Relaxed crystal structures

Sc4SiN3 (P63/mmc), relaxed in r2SCAN:
{"group": "P6_3/mmc", "cell": {"a": 3.2, "c": 23.791}, "sites": [["Sc", "4e", 0, 0, 0.1595], ["Sc", "4f", "1/3", "2/3", 0.0532], ["Si", "2c", "1/3", "2/3", 0.25], ["N", "2a", 0, 0, 0], ["N", "4f", "1/3", "2/3", 0.6108]]}

Sc4SiON2 (P63/mmc), relaxed in r2SCAN:
{"group": "P6_3/mmc", "cell": {"a": 3.179, "c": 23.837}, "sites": [["Sc", "4e", 0, 0, 0.1607], ["Sc", "4f", "1/3", "2/3", 0.0572], ["Si", "2c", "1/3", "2/3", 0.25], ["O", "2a", 0, 0, 0], ["N", "4f", "1/3", "2/3", 0.6075]]}

Lu3Hf2N4 (P-3m1), relaxed in r2SCAN:
{"group": "P-3m1", "cell": {"a": 3.297, "c": 13.356}, "sites": [["Lu", "1a", 0, 0, 0], ["Lu", "2d", "2/3", "1/3", 0.204], ["Hf", "2d", "1/3", "2/3", 0.4039], ["N", "2d", "1/3", "2/3", 0.1034], ["N", "2c", 0, 0, 0.3114]]}

Sc4HfN3 (P63/mmc), relaxed in r2SCAN:
{"group": "P6_3/mmc", "cell": {"a": 3.178, "c": 26.395}, "sites": [["Sc", "4e", 0, 0, 0.1451], ["Sc", "4f", "1/3", "2/3", 0.0482], ["Hf", "2c", "1/3", "2/3", 0.25], ["N", "2a", 0, 0, 0], ["N", "4f", "1/3", "2/3", 0.5999]]}

Sc6Hf2N7 (P-3m1), relaxed in r2SCAN:
{"group": "P-3m1", "cell": {"a": 3.189, "c": 20.744}, "sites": [["Sc", "2d", "1/3", "2/3", 0.0624], ["Sc", "2c", 0, 0, 0.187], ["Sc", "2d", "2/3", "1/3", 0.311], ["Hf", "2d", "1/3", "2/3", 0.4376], ["N", "1a", 0, 0, 0], ["N", "2d", "2/3", "1/3", 0.1252], ["N", "2d", "1/3", "2/3", 0.2505], ["N", "2c", 0, 0, 0.3768]]}

Sc6Hf2N7 (P-3m1), relaxed in PBEsol:
{"group": "P-3m1", "cell": {"a": 3.167, "c": 20.602}, "sites": [["Sc", "2d", "1/3", "2/3", 0.0623], ["Sc", "2c", 0, 0, 0.1868], ["Sc", "2d", "2/3", "1/3", 0.3106], ["Hf", "2d", "1/3", "2/3", 0.437], ["N", "1a", 0, 0, 0], ["N", "2d", "2/3", "1/3", 0.1252], ["N", "2d", "1/3", "2/3", 0.2505], ["N", "2c", 0, 0, 0.377]]}

Sc8Hf2N9 (R-3m), relaxed in r2SCAN:
{"group": "R-3m", "cell": {"a": 3.188, "c": 77.807}, "sites": [["Sc", "6c", 0, 0, 0.3167], ["Sc", "6c", 0, 0, 0.0499], ["Sc", "6c", 0, 0, 0.4165], ["Sc", "6c", 0, 0, 0.2171], ["Hf", "6c", 0, 0, 0.15], ["N", "3a", 0, 0, 0], ["N", "6c", 0, 0, 0.3667], ["N", "6c", 0, 0, 0.2666], ["N", "6c", 0, 0, 0.1002], ["N", "6c", 0, 0, 0.4672]]}

Sc8Hf2N9 (P-1), relaxed in r2SCAN:
{"group": "P-1", "cell": {"a": 5.525, "b": 5.524, "c": 8.452, "alpha": 109.08, "beta": 102.81, "gamma": 99.65}, "sites": [["Sc", "2i", 0.2539, 0.418, 0.0517], ["Hf", "2i", 0.7376, 0.2092, 0.1595], ["Sc", "2i", 0.2546, -0.0013, 0.2619], ["Sc", "2i", 0.7533, 0.8044, 0.3521], ["Sc", "2i", 0.2487, 0.5956, 0.4466], ["N", "2i", 0.4972, 0.804, 0.0972], ["N", "2i", -0.0039, 0.5932, 0.1985], ["N", "2i", 0.5015, 0.3945, 0.2963], ["N", "2i", -0.0038, 0.1988, 0.3953], ["N", "1f", 0.5, 0, 0.5]]}

Sc6Hf2N7 (Fm-3m), relaxed in r2SCAN:
{"group": "Fm-3m", "cell": {"a": 9.011}, "sites": [["Sc", "24e", 0.256, 0, 0], ["Hf", "8c", 0.25, 0.25, 0.25], ["N", "4b", 0.5, 0.5, 0.5], ["N", "24d", 0, 0.25, 0.25]]}

Sc6Hf2N7 (P3m1), relaxed in r2SCAN:
{"group": "P3m1", "cell": {"a": 3.19, "c": 20.856}, "sites": [["Sc", "1b", "1/3", "2/3", 0.0634], ["Hf", "1c", "2/3", "1/3", 0.9362], ["Sc", "1a", 0, 0, 0.186], ["Sc", "1a", 0, 0, 0.8082], ["Sc", "1c", "2/3", "1/3", 0.3088], ["Sc", "1b", "1/3", "2/3", 0.6864], ["Sc", "1b", "1/3", "2/3", 0.4313], ["Hf", "1c", "2/3", "1/3", 0.5636], ["N", "1a", 0, 0, -0.0035], ["N", "1c", "2/3", "1/3", 0.1225], ["N", "1b", "1/3", "2/3", 0.8758], ["N", "1b", "1/3", "2/3", 0.2479], ["N", "1c", "2/3", "1/3", 0.7502], ["N", "1a", 0, 0, 0.3736], ["N", "1a", 0, 0, 0.6234]]}

Sc6Hf2N7 (P-1), relaxed in r2SCAN:
{"group": "P-1", "cell": {"a": 5.526, "b": 5.528, "c": 6.377, "alpha": 106.86, "beta": 89.91, "gamma": 99.64}, "sites": [["Sc", "2i", 0.3916, 0.2537, 0.0638], ["Sc", "2i", 0.1289, 0.7346, 0.1907], ["Sc", "2i", 0.8722, 0.2561, 0.3208], ["Hf", "2i", 0.6319, 0.7548, 0.4383], ["N", "2i", 0.7491, 0.5011, 0.1269], ["N", "2i", 0.5007, -0.0007, 0.2527], ["N", "2i", 0.2533, 0.4997, 0.3767], ["N", "1b", 0, 0, 0.5]]}

Sc6Hf2N7 (P4332), relaxed in r2SCAN:
{"group": "P4_332", "cell": {"a": 9.026}, "sites": [["Sc", "24e", 0.3661, 0.6275, 0.6225], ["Hf", "8c", 0.3771, 0.3771, 0.3771], ["N", "4a", 0.125, 0.125, 0.125], ["N", "12d", 0.125, 0.376, 0.874], ["N", "12d", 0.125, 0.6236, 0.6264]]}

Lu3Hf2N4 (C2/m), relaxed in r2SCAN:
{"group": "I2/m", "cell": {"a": 7.473, "b": 4.604, "c": 7.31, "beta": 89.08}, "sites": [["Lu", "2b", 0, 0.5, 0], ["Hf", "4i", 0.3156, 0, 0.1108], ["Lu", "4i", 0.892, 0, 0.3067], ["N", "4i", 0.1988, 0, 0.3931], ["N", "4i", 0.4076, 0, 0.8079]]}

Lu3Hf2N4 (R-3m), relaxed in r2SCAN:
{"group": "R-3m", "cell": {"a": 3.285, "c": 40.272}, "sites": [["Lu", "3a", 0, 0, 0], ["Lu", "6c", 0, 0, 0.4012], ["Hf", "6c", 0, 0, 0.1993], ["N", "6c", 0, 0, 0.299], ["N", "6c", 0, 0, 0.1032]]}

Lu3Sc2N4 (R-3m), no spin, relaxed in r2SCAN:
{"group": "R-3m", "cell": {"a": 3.309, "c": 40.559}, "sites": [["Lu", "3a", 0, 0, 0], ["Lu", "6c", 0, 0, 0.3996], ["Sc", "6c", 0, 0, 0.2032], ["N", "6c", 0, 0, 0.299], ["N", "6c", 0, 0, 0.1034]]}
